Relaxed surfaces of TiB2 (P6/mmm)

Miller indices refer to the conventional cell with roughly a = 3.0 Å, c = 3.2 Å. A slab's termination, or an adsorbate's site, needn't be the most stable one. Unless it was free, the lattice is the bulk crystal's, which may come from another functional.

A (10-12) slab (20 B and 10 Ti atoms), relaxed in PBEsol with the first 12 atoms held:
30
Lattice="3.0174 0 0 0 6.1201 0 0 0 27.8442" pbc="T T F"
B 0 5.63 11.429
B 1.509 4.887 11.882
Ti 1.509 1.083 12.336
B 1.509 3.399 12.789
B 0 2.655 13.242
Ti 0 4.971 13.695
B 0 1.167 14.149
B 1.509 0.424 14.602
Ti 1.509 2.74 15.055
B 1.509 5.056 15.508
B 0 4.312 15.962
Ti 0 0.508 16.415
B 1.509 0.18 7.58
B 0 5.549 7.884
Ti 0 1.635 8.254
B 0 3.989 8.671
B 1.509 3.236 9.09
Ti 1.509 5.515 9.647
B 1.509 1.754 10.049
B 0 1.003 10.515
Ti 0 3.313 10.963
B 0 2.83 16.873
B 1.509 2.087 17.323
Ti 1.509 4.406 17.761
B 1.509 0.601 18.249
B 0 5.968 18.706
Ti 0 2.183 19.117
B 0 4.443 19.701
B 1.509 3.73 19.976
Ti 1.509 6.011 20.385
